Relaxed structures from a DFT study of an O vacancy near the interface of amorphous HfO2 on amorphous InGa3Zn2O8

They can include metastable forms and reference structures, such as a clean host or a free molecule. Learned potentials proposed many of the starting structures, and made any amorphous part.

A reaction's end (Ga30HHf40In10O159Zn20, charge +1), relaxed in r2SCAN:
260
Lattice="11 0 0 0 11 0 0 0 25.96" pbc="T T T"
O 6.284 8.397 0.001
Ga 0.872 4.833 0.19
O 0.644 1.329 0.386
Ga 1.809 9.361 0.557
O 4.524 5.729 0.733
O 4.286 10.983 0.656
O 10.282 5.829 0.942
O 0.482 8.099 0.853
O 3.442 8.451 0.908
Zn 4.784 1.878 0.993
In 9.753 2.434 1.096
O 7.712 9.961 1.301
Zn 7.3 0.847 1.705
O 1.835 5.512 1.669
O 7.181 5.85 1.701
Zn 7.078 7.966 1.775
In 9.8 9.795 1.817
O 1.062 10.375 1.951
Ga 1.417 1.293 2.139
O 6.235 2.615 2.135
Zn 5.713 4.566 2.081
Ga 4.501 9.769 2.092
O 3.17 2.024 2.181
Ga 0.514 6.775 2.269
O 9.014 7.771 2.336
O 0.602 3.037 2.377
O 9.347 0.851 2.462
Ga 8.893 5.614 2.529
In 3.472 6.759 2.462
O 8.911 3.724 2.553
Zn 2.634 3.837 2.704
O 5.23 8.072 2.855
O 5.776 0.052 2.969
O 1.721 7.854 3.153
O 4.241 4.897 3.379
O 3.357 10.159 3.493
Zn 7.563 2.863 3.621
O 10.59 5.803 3.557
Zn 4.063 1.006 3.709
Ga 1.516 9.659 3.737
Ga 0.156 4.07 3.879
O 10.303 9.633 3.98
O 1.173 0.759 4.073
O 8.172 6.044 4.29
In 10.08 0.787 4.498
In 9.048 7.949 4.489
Ga 6.741 10.646 4.461
O 1.89 4.266 4.567
Ga 5.436 7.881 4.714
O 7.09 8.882 4.698
O 8.011 0.974 4.926
O 3.462 6.894 4.881
O 10.233 2.962 5.024
O 6.61 3.549 5.099
Ga 3.458 5.046 5.165
O 3.68 1.989 5.255
Ga 7.201 5.189 5.544
O 1.609 9.313 5.599
O 5.88 6.432 5.718
O 5.85 0.243 5.962
In 1.896 1.281 6.01
Ga 2.743 8.016 6.128
Zn 5.059 2.908 6.159
O 4.557 8.69 6.347
O 9.712 7.91 6.461
O 10.801 0.332 6.557
Ga 7.429 1.12 6.749
Zn 10.996 9.325 6.672
Ga 10.422 3.405 6.792
O 4.067 4.528 6.847
Ga 4.716 10.387 7.098
O 1.039 2.675 7.312
O 7.907 5.2 7.277
O 10.502 5.152 7.289
O 3.013 0.041 7.388
Zn 5.631 7.223 7.416
O 6.287 2.326 7.572
O 9.065 2.322 7.558
Ga 9.092 6.622 7.617
O 2.014 7.423 7.712
O 8.28 10.763 7.769
Ga 9.896 0.635 8.193
O 7.375 7.649 8.24
Zn 0.911 5.873 8.252
O 5.74 10.416 8.614
In 7.672 3.611 8.66
O 0.368 9.818 8.663
Ga 4.194 4.666 8.775
Ga 7.411 9.431 8.836
O 4.52 6.649 8.892
Ga 2.167 10.351 8.879
Zn 1.738 2.665 9.024
Zn 5.433 1.539 9.174
O 3.739 2.879 9.168
O 10.172 6.906 9.213
Ga 2.82 7.393 9.452
O 5.996 4.621 9.607
O 2.333 5.473 9.602
O 3.422 9.182 9.555
O 1.92 0.781 9.972
O 9.886 1.01 10.026
Ga 10.688 8.681 10.001
O 7.152 2.058 10.072
O 8.915 9.345 10.117
In 6.299 6.647 10.196
O 8.843 4.176 10.441
O 6.378 8.841 10.476
O 1.305 7.837 10.624
Ga 4.819 9.904 10.649
Ga 9.522 5.887 10.678
O 4.816 0.725 10.793
O 1.079 3.164 10.756
Ga 8.29 0.963 11.003
Zn 0.452 0.433 11.123
In 3.278 2.003 11.216
O 8.124 6.881 11.213
Ga 1.805 4.819 11.386
Zn 7.169 3.488 11.508
O 3.486 4.029 11.723
O 10.938 5.353 11.716
Ga 7.901 8.84 11.655
O 5.025 6.681 11.864
O 0.04 9.583 11.885
In 10.228 3.17 12.021
O 7.654 10.716 12.192
O 4.423 9.377 12.357
O 8.322 2.139 12.498
Ga 4.693 5.063 12.543
Ga 1.102 8.046 12.517
O 10.917 1.286 12.79
O 2.071 6.328 12.847
O 2.741 0.941 12.926
O 6.222 4.149 12.958
Zn 5.6 8.079 13.158
O 1.221 3.706 13.339
O 7.489 8.331 13.352
O 10.549 7.395 13.527
Zn 10.343 10.442 13.454
Zn 3.406 10.234 13.632
O 9.678 4.253 13.88
Hf 0.248 5.507 13.886
Hf 7.362 0.779 14.064
Hf 1.47 1.911 14.103
O 2.065 8.615 14.089
O 4.306 5.238 14.41
Zn 8.864 7.624 14.44
O 5.683 2.025 14.685
Hf 3.167 6.918 14.718
O 8.897 10.649 14.714
Hf 5.809 4.025 15.024
O 4.894 7.949 14.968
O 0.551 10.864 15.057
O 8.397 2.094 15.346
O 6.101 10.604 15.252
O 1.61 5.689 15.393
O 2.918 2.373 15.507
O 3.289 10.541 15.541
O 7.428 5.001 15.597
H 10.129 5.847 15.621
O 0.198 2.304 15.696
Hf 9.21 3.921 15.848
Hf 9.907 0.809 16.099
Hf 4.58 0.98 16.1
O 7.995 7.84 16.122
Hf 1.543 9.466 16.162
Hf 6.181 8.838 16.408
O 2.691 7.646 16.622
O 10.974 8.016 16.669
O 5.441 3.929 17.01
Hf 1.81 2.995 17.147
O 0.005 4.195 17.071
Hf 0.843 6.239 17.208
O 5.514 7.156 17.527
O 10.195 10.345 17.473
O 5.934 1.183 17.585
O 8.504 4.277 17.727
Hf 9.153 8.46 17.743
Hf 6.888 5.59 17.788
O 7.527 9.693 17.848
O 9.51 1.83 17.855
O 3.492 1.882 17.886
O 4.971 9.671 17.913
O 2.154 10.069 17.897
O 2.259 4.799 18.05
Hf 3.725 8.051 18.443
O 1.023 1.756 18.506
O 8.265 6.831 18.677
Hf 5.284 2.827 18.788
Hf 10.093 3.646 18.929
O 10.792 5.746 18.947
O 1.683 7.457 18.97
Hf 10.097 0.408 19.226
Hf 6.428 10.925 19.197
Hf 2.695 0.487 19.311
O 6.122 4.733 19.412
O 10.175 8.414 19.53
O 3.875 6.445 19.694
O 6.932 2.067 19.766
O 4.643 0.91 19.966
Hf 1.82 5.581 19.988
O 3.27 9.396 20.08
O 8.391 10.779 20.083
O 0.79 10.781 20.172
O 0.774 3.86 20.326
O 8.894 4.512 20.289
O 9.889 2.062 20.438
O 4.21 3.434 20.432
Hf 9.488 6.495 20.468
Hf 0.99 8.763 20.519
O 6.156 9.74 20.906
O 2.381 1.589 21.108
Hf 4.781 5.308 21.197
Hf 7.61 3.237 21.267
O 0.446 6.772 21.279
O 8.072 7.682 21.31
Hf 0.571 2.24 21.543
O 2.698 5.582 21.785
Hf 8.116 9.625 21.795
Hf 4.391 9.036 21.867
O 10.3 9.446 21.922
Hf 4.223 2 22.004
O 6.673 4.896 21.98
O 5.315 7.172 22.017
O 2.299 8.435 22.146
O 6.242 2.125 22.482
O 9.166 5.739 22.496
O 4.248 10.953 22.513
O 8.724 2.794 22.9
O 4.275 3.958 22.906
Hf 7.252 6.683 22.96
O 0.503 3.452 23.116
Hf 1.649 6.765 23.104
O 0.448 0.915 23.229
O 7.18 8.721 23.462
O 8.688 10.75 23.468
Hf 10.677 10.133 23.74
Hf 9.687 4.345 23.84
O 3.183 1.703 24.003
O 0.355 8.195 23.982
O 4.278 8.91 24.011
Hf 7.113 2.199 24.398
O 3.109 6.349 24.423
O 0.316 5.777 24.508
O 5.8 5.959 24.462
Hf 3.937 10.849 24.556
O 6.083 0.308 24.681
Hf 1.289 2.162 24.674
Hf 4.157 4.472 24.795
O 8.447 6.653 24.754
O 8.036 3.951 25.002
O 1.927 10.296 24.953
Hf 7.507 9.947 25.136
O 5.438 2.992 25.401
Hf 10.193 7.344 25.398
Hf 4.639 7.449 25.367
O 10.679 3.483 25.514
O 2.34 3.809 25.472
O 9.608 9.414 25.486
Zn 7.221 5.485 25.803
O 8.223 1.3 25.873

A reaction's end (Ga30HHf40In10O159Zn20, charge +1), relaxed in r2SCAN:
260
Lattice="11 0 0 0 11 0 0 0 25.96" pbc="T T T"
Ga 0.876 4.83 0.203
O 0.642 1.319 0.352
Ga 1.822 9.335 0.547
O 4.282 10.985 0.648
O 4.519 5.731 0.716
O 0.611 7.973 0.767
O 10.273 5.811 0.941
O 3.471 8.457 0.903
Zn 4.757 1.886 0.995
In 9.722 2.442 1.085
O 7.682 9.954 1.325
Zn 7.271 0.852 1.726
O 1.839 5.488 1.69
O 7.183 5.872 1.705
Zn 7.084 7.97 1.798
In 9.771 9.829 1.837
O 1.012 10.343 1.913
Ga 1.39 1.29 2.115
O 6.215 2.619 2.132
Zn 5.717 4.576 2.09
Ga 4.5 9.777 2.094
O 3.146 2.021 2.173
Ga 0.506 6.761 2.267
O 9.061 7.783 2.316
O 0.571 3.029 2.365
O 9.319 0.87 2.465
O 8.87 3.714 2.545
Ga 8.891 5.596 2.535
In 3.461 6.769 2.466
Zn 2.644 3.833 2.705
O 5.226 8.081 2.853
O 5.757 0.062 2.989
O 1.693 7.86 3.15
O 4.244 4.91 3.373
O 3.322 10.169 3.459
Zn 7.537 2.863 3.638
O 10.584 5.785 3.555
Zn 4.033 1.007 3.712
Ga 1.482 9.67 3.721
Ga 0.171 4.062 3.882
O 1.159 0.763 4.04
O 10.289 9.656 3.983
O 8.161 6.056 4.283
In 10.069 0.817 4.5
In 9.05 7.956 4.48
Ga 6.733 10.665 4.482
O 1.904 4.261 4.558
Ga 5.44 7.897 4.71
O 7.095 8.896 4.671
O 8.004 0.993 4.941
O 3.456 6.907 4.862
O 10.224 2.981 5.029
O 6.577 3.572 5.094
Ga 3.465 5.059 5.165
O 3.674 1.974 5.271
Ga 7.194 5.2 5.551
O 1.599 9.344 5.58
O 5.882 6.456 5.72
O 5.868 0.243 5.997
In 1.88 1.264 6.009
Ga 2.734 8.042 6.101
Zn 5.047 2.907 6.186
O 4.551 8.708 6.329
O 9.706 7.926 6.449
O 10.79 0.359 6.533
Zn 10.984 9.35 6.658
Ga 7.458 1.121 6.784
Ga 10.412 3.416 6.804
O 4.07 4.548 6.842
Ga 4.711 10.391 7.116
O 1.03 2.675 7.307
O 7.89 5.214 7.286
O 10.486 5.166 7.297
O 3.002 0.036 7.389
Zn 5.631 7.251 7.415
O 6.302 2.333 7.581
O 9.071 2.328 7.586
Ga 9.075 6.644 7.611
O 1.988 7.466 7.677
O 8.306 10.777 7.829
Ga 9.941 0.638 8.231
Zn 0.877 5.919 8.268
O 7.368 7.678 8.256
O 0.32 9.929 8.649
O 5.748 10.416 8.624
In 7.658 3.622 8.697
Ga 4.182 4.693 8.786
O 4.514 6.68 8.886
Ga 7.414 9.445 8.896
Ga 2.157 10.385 8.902
Zn 1.747 2.711 9.011
O 3.753 2.887 9.114
Zn 5.462 1.511 9.168
O 10.139 6.964 9.193
Ga 2.805 7.426 9.405
O 3.432 9.209 9.536
O 5.978 4.64 9.615
O 2.314 5.513 9.578
O 1.957 0.833 9.972
Ga 10.665 8.783 10.009
O 9.9 1.083 10.076
O 7.148 2.05 10.106
In 6.293 6.671 10.188
O 8.899 9.385 10.198
O 8.777 4.207 10.479
O 1.288 7.943 10.52
O 6.384 8.86 10.528
Ga 9.49 5.931 10.641
Ga 4.814 9.903 10.669
O 4.828 0.723 10.797
O 1.112 3.185 10.761
Ga 8.278 0.907 11.006
Zn 0.514 0.608 11.185
In 3.346 2.082 11.158
O 8.099 6.895 11.228
Ga 1.823 4.873 11.421
Zn 7.107 3.438 11.604
O 3.537 4.12 11.597
O 10.925 5.362 11.612
Ga 7.911 8.798 11.77
O 0.145 9.786 11.833
In 10.222 3.171 11.928
O 5.118 6.681 11.909
O 7.653 10.688 12.241
Ga 1.139 8.177 12.407
O 4.36 9.381 12.373
O 8.328 2.096 12.501
Ga 4.735 5.067 12.546
O 2.084 6.472 12.719
O 0.04 1.437 12.918
O 2.865 1.168 12.963
O 6.025 3.893 13.085
O 10.531 7.579 13.167
Zn 5.599 8.119 13.183
O 1.315 3.95 13.308
O 7.495 8.262 13.471
Zn 10.404 10.457 13.48
Zn 3.374 10.382 13.573
Hf 0.019 5.718 13.708
O 9.694 4.183 13.75
Hf 7.437 0.852 14.058
Hf 1.618 2.215 14.078
O 2.029 8.745 14.056
O 4.068 5.256 14.313
Zn 8.654 7.06 14.493
Hf 3.043 6.97 14.59
O 8.952 10.782 14.729
O 5.746 1.871 14.87
O 4.808 7.926 14.959
O 0.492 10.911 15.128
Hf 5.178 3.792 15.156
O 1.341 5.959 15.241
O 6.213 10.473 15.244
O 8.499 2.231 15.299
O 3.212 2.779 15.455
Hf 8.648 4.29 15.523
O 3.182 10.722 15.48
O 6.804 5.015 15.601
O 0.619 2.363 15.898
Hf 9.976 0.979 16.076
H 0.088 3.844 16.102
Hf 1.558 9.536 16.089
Hf 4.824 0.607 16.266
O 7.893 7.748 16.251
Hf 6.141 8.726 16.347
O 10.58 4.536 16.595
O 2.612 7.647 16.581
O 10.887 8.123 16.674
Hf 0.82 6.418 17.137
Hf 2.148 2.877 17.232
O 5.157 3.919 17.17
O 9.952 10.47 17.477
O 8.322 4.344 17.562
O 5.378 7.223 17.61
O 4.798 9.806 17.56
O 6.137 1.187 17.706
O 9.634 1.962 17.846
Hf 6.724 5.641 17.806
Hf 9.041 8.507 17.765
O 3.625 1.675 17.875
O 2.054 4.755 17.928
O 2.15 9.989 17.906
O 7.36 9.613 17.984
Hf 3.63 8.129 18.393
O 1.155 1.664 18.533
O 8.15 6.835 18.724
Hf 9.978 3.768 18.766
O 10.72 5.767 18.802
Hf 5.347 2.789 18.868
O 1.625 7.49 18.95
Hf 10.179 0.507 19.21
Hf 6.571 10.987 19.334
Hf 2.735 0.405 19.359
O 6.057 4.755 19.447
O 10.105 8.383 19.536
O 3.767 6.411 19.64
O 7.019 2.095 19.872
Hf 1.766 5.608 19.939
O 4.711 0.916 20.02
O 3.412 9.412 20.048
O 8.798 4.512 20.133
O 8.493 10.802 20.133
O 0.719 3.889 20.21
O 0.804 10.729 20.16
O 9.879 2.131 20.437
O 4.161 3.408 20.413
Hf 9.417 6.476 20.402
Hf 0.874 8.739 20.547
O 6.227 9.764 20.997
O 2.375 1.58 21.109
Hf 4.73 5.298 21.154
O 0.393 6.729 21.241
O 8.102 7.674 21.349
Hf 7.685 3.263 21.356
Hf 0.577 2.336 21.509
O 2.637 5.535 21.743
Hf 8.176 9.614 21.847
Hf 4.416 9.025 21.871
O 10.34 9.435 21.947
Hf 4.221 1.995 22.015
O 6.625 4.878 21.977
O 5.315 7.159 21.978
O 2.301 8.393 22.079
O 9.102 5.582 22.375
O 6.242 2.141 22.508
O 4.225 10.945 22.511
O 4.247 3.962 22.889
Hf 7.247 6.639 22.932
O 8.72 2.781 23.007
O 0.477 3.499 23.102
Hf 1.648 6.733 23.081
O 0.45 0.935 23.199
O 7.262 8.674 23.51
O 8.738 10.731 23.509
Hf 10.734 10.145 23.775
Hf 9.637 4.405 23.919
O 3.173 1.698 24.008
O 0.343 8.174 23.953
O 4.293 8.902 24.004
Hf 7.099 2.18 24.428
O 3.129 6.357 24.38
O 0.327 5.771 24.508
O 5.819 5.952 24.456
Hf 1.268 2.184 24.645
Hf 3.926 10.843 24.552
O 6.076 0.277 24.663
O 8.55 6.448 24.662
Hf 4.152 4.471 24.783
O 1.906 10.258 24.926
O 8.03 3.89 25.119
Hf 7.52 9.954 25.161
O 5.412 2.981 25.395
Hf 10.21 7.343 25.401
Hf 4.658 7.444 25.369
O 10.684 3.48 25.518
O 2.338 3.82 25.458
O 9.639 9.391 25.533
Zn 7.211 5.475 25.814
O 8.204 1.231 25.881
O 6.325 8.36 25.95

A reaction's end (Ga30HHf40In10O159Zn20, charge +1), relaxed in HSE06:
260
Lattice="11 0 0 0 11 0 0 0 25.96" pbc="T T T"
O 6.268 8.412 0.004
Ga 0.864 4.845 0.169
O 0.646 1.344 0.4
Ga 1.798 9.371 0.566
O 4.512 5.746 0.729
O 4.294 10.99 0.657
O 10.277 5.847 0.928
O 0.463 8.117 0.857
O 3.432 8.464 0.905
Zn 4.774 1.888 1.001
In 9.762 2.441 1.107
O 7.727 9.969 1.28
O 1.823 5.518 1.65
Zn 7.305 0.851 1.689
O 7.181 5.851 1.699
Zn 7.072 7.97 1.771
In 9.789 9.798 1.828
O 1.048 10.38 1.961
O 6.228 2.622 2.138
Zn 5.704 4.579 2.083
Ga 4.494 9.777 2.091
Ga 1.409 1.293 2.151
O 3.157 2.029 2.19
Ga 0.508 6.776 2.257
O 0.595 3.03 2.395
In 3.461 6.766 2.446
O 9 7.78 2.35
O 9.348 0.856 2.468
O 8.912 3.734 2.549
Ga 8.889 5.623 2.535
Zn 2.614 3.846 2.7
O 5.21 8.078 2.856
O 5.774 0.052 2.968
O 1.722 7.852 3.134
O 4.218 4.917 3.369
O 10.59 5.798 3.538
O 3.345 10.168 3.481
Zn 7.558 2.878 3.615
Zn 4.048 1.01 3.711
Ga 1.514 9.654 3.733
Ga 0.147 4.072 3.882
O 10.278 9.638 3.977
O 1.163 0.755 4.09
O 8.185 6.051 4.302
In 10.074 0.784 4.5
In 9.025 7.965 4.495
Ga 6.733 10.65 4.459
O 1.881 4.279 4.565
Ga 5.42 7.881 4.71
O 7.071 8.887 4.685
O 8.01 0.962 4.936
O 3.459 6.903 4.885
O 10.238 2.96 5.03
O 6.605 3.569 5.091
Ga 3.443 5.061 5.156
O 3.675 1.971 5.276
Ga 7.202 5.201 5.549
O 1.591 9.293 5.585
O 5.883 6.444 5.715
O 5.845 0.239 5.961
In 1.89 1.279 6.014
Ga 2.74 8.022 6.128
Zn 5.058 2.92 6.155
O 4.549 8.696 6.341
O 9.699 7.91 6.457
O 10.781 0.328 6.564
Ga 7.413 1.112 6.747
Zn 10.99 9.326 6.678
Ga 10.423 3.404 6.795
O 4.059 4.538 6.834
Ga 4.71 10.388 7.095
O 1.027 2.652 7.319
O 10.507 5.149 7.288
O 7.915 5.2 7.276
O 3 0.024 7.381
Zn 5.629 7.232 7.414
O 6.291 2.328 7.57
O 9.061 2.338 7.566
Ga 9.095 6.619 7.614
O 2.024 7.422 7.71
O 8.264 10.774 7.777
Ga 9.871 0.657 8.182
Zn 0.908 5.889 8.25
O 7.37 7.652 8.237
O 5.735 10.408 8.605
In 7.665 3.617 8.663
O 0.387 9.798 8.668
Ga 4.199 4.675 8.761
Ga 7.409 9.427 8.832
O 4.516 6.656 8.896
Ga 2.17 10.353 8.885
Zn 1.749 2.663 9.026
Zn 5.441 1.549 9.18
O 3.742 2.896 9.174
O 10.166 6.898 9.215
Ga 2.817 7.395 9.449
O 5.997 4.642 9.574
O 2.333 5.475 9.6
O 3.413 9.182 9.571
O 1.926 0.784 9.975
O 9.875 0.993 10.014
Ga 10.693 8.674 9.998
O 7.15 2.077 10.084
O 8.918 9.332 10.11
In 6.293 6.649 10.197
O 8.843 4.177 10.443
O 6.379 8.843 10.468
O 1.302 7.822 10.627
Ga 4.82 9.902 10.648
Ga 9.518 5.882 10.68
O 4.803 0.721 10.78
O 1.064 3.17 10.752
Ga 8.292 0.981 11.004
Zn 0.442 0.431 11.107
In 3.283 2.001 11.215
O 8.117 6.879 11.193
Ga 1.801 4.816 11.371
Zn 7.208 3.501 11.534
Ga 7.901 8.847 11.638
O 3.472 4.018 11.732
O 10.935 5.351 11.722
O 5.045 6.656 11.872
O 0.046 9.573 11.879
In 10.251 3.173 12.044
O 7.659 10.73 12.185
O 4.444 9.376 12.355
O 8.358 2.144 12.497
Ga 4.687 5.045 12.547
Ga 1.098 8.033 12.517
O 10.943 1.284 12.787
O 2.072 6.317 12.85
O 2.763 0.953 12.928
O 6.205 4.12 12.966
Zn 5.613 8.072 13.155
O 1.214 3.696 13.346
O 7.504 8.336 13.329
O 10.559 7.387 13.533
Zn 10.371 10.448 13.453
Zn 3.409 10.229 13.617
O 9.687 4.258 13.895
Hf 0.262 5.502 13.888
Hf 7.375 0.767 14.072
Hf 1.486 1.904 14.107
O 2.074 8.605 14.081
O 4.311 5.229 14.412
Zn 8.86 7.624 14.431
O 5.701 2.017 14.706
Hf 3.173 6.91 14.718
O 8.915 10.652 14.708
Hf 5.809 4.016 15.034
O 4.904 7.932 14.965
O 0.562 10.855 15.065
O 8.42 2.083 15.347
O 6.116 10.597 15.257
O 1.619 5.689 15.395
O 2.931 2.367 15.512
O 3.299 10.537 15.532
O 7.431 4.981 15.607
H 10.148 5.844 15.641
O 0.223 2.291 15.705
Hf 9.216 3.913 15.857
Hf 9.922 0.801 16.1
Hf 4.588 0.967 16.106
O 8.004 7.843 16.121
Hf 1.566 9.453 16.158
Hf 6.183 8.823 16.416
O 2.701 7.64 16.62
O 10.985 8.014 16.679
O 5.451 3.929 17.024
Hf 1.816 2.983 17.149
O 0.009 4.183 17.075
Hf 0.841 6.228 17.207
O 5.526 7.143 17.534
O 10.17 10.339 17.477
O 5.936 1.172 17.593
O 8.514 4.271 17.733
Hf 9.154 8.45 17.747
Hf 6.891 5.567 17.803
O 9.531 1.829 17.853
O 3.499 1.874 17.883
O 4.97 9.655 17.907
O 7.517 9.667 17.858
O 2.163 10.06 17.891
O 2.251 4.793 18.047
Hf 3.729 8.036 18.447
O 1.04 1.74 18.505
O 8.271 6.818 18.68
Hf 5.286 2.81 18.797
Hf 10.103 3.641 18.937
O 10.801 5.734 18.956
O 1.69 7.445 18.97
Hf 10.105 0.406 19.224
Hf 6.428 10.913 19.198
Hf 2.697 0.476 19.308
O 6.143 4.701 19.43
O 10.177 8.396 19.532
O 3.874 6.42 19.687
O 6.928 2.053 19.779
O 4.642 0.903 19.961
Hf 1.819 5.573 19.986
O 3.28 9.381 20.076
O 8.396 10.77 20.074
O 0.798 10.766 20.162
O 0.784 3.848 20.327
O 8.908 4.501 20.302
O 9.916 2.049 20.431
O 4.22 3.427 20.442
Hf 9.487 6.49 20.47
Hf 0.989 8.753 20.516
O 6.161 9.741 20.904
O 2.388 1.576 21.107
Hf 4.768 5.307 21.209
Hf 7.58 3.258 21.263
O 0.448 6.769 21.279
O 8.079 7.682 21.317
Hf 0.583 2.23 21.544
O 2.694 5.586 21.784
Hf 8.119 9.624 21.788
Hf 4.396 9.041 21.87
O 10.304 9.447 21.919
Hf 4.222 1.998 22.011
O 6.659 4.913 21.989
O 5.306 7.177 22.009
O 2.3 8.435 22.137
O 6.233 2.143 22.493
O 9.154 5.744 22.509
O 4.258 10.957 22.522
O 8.708 2.799 22.883
O 4.263 3.959 22.909
Hf 7.243 6.695 22.961
O 0.503 3.439 23.118
Hf 1.648 6.775 23.099
O 0.449 0.916 23.236
O 7.154 8.737 23.442
O 8.691 10.736 23.464
Hf 10.678 10.133 23.735
Hf 9.693 4.329 23.819
O 3.179 1.7 24.006
O 0.367 8.204 23.986
O 4.267 8.917 24.01
Hf 7.105 2.223 24.405
O 3.104 6.356 24.423
O 0.306 5.783 24.494
O 5.789 5.974 24.465
Hf 3.941 10.853 24.563
O 6.098 0.321 24.692
Hf 1.288 2.162 24.682
Hf 4.15 4.487 24.791
O 8.427 6.721 24.757
O 8.031 3.985 24.967
O 1.934 10.31 24.971
Hf 7.508 9.938 25.12
O 5.43 3.011 25.407
Hf 10.192 7.353 25.39
Hf 4.629 7.459 25.368
O 10.674 3.489 25.515
O 2.333 3.816 25.462
O 9.611 9.421 25.476
Zn 7.235 5.513 25.794
O 8.228 1.355 25.882
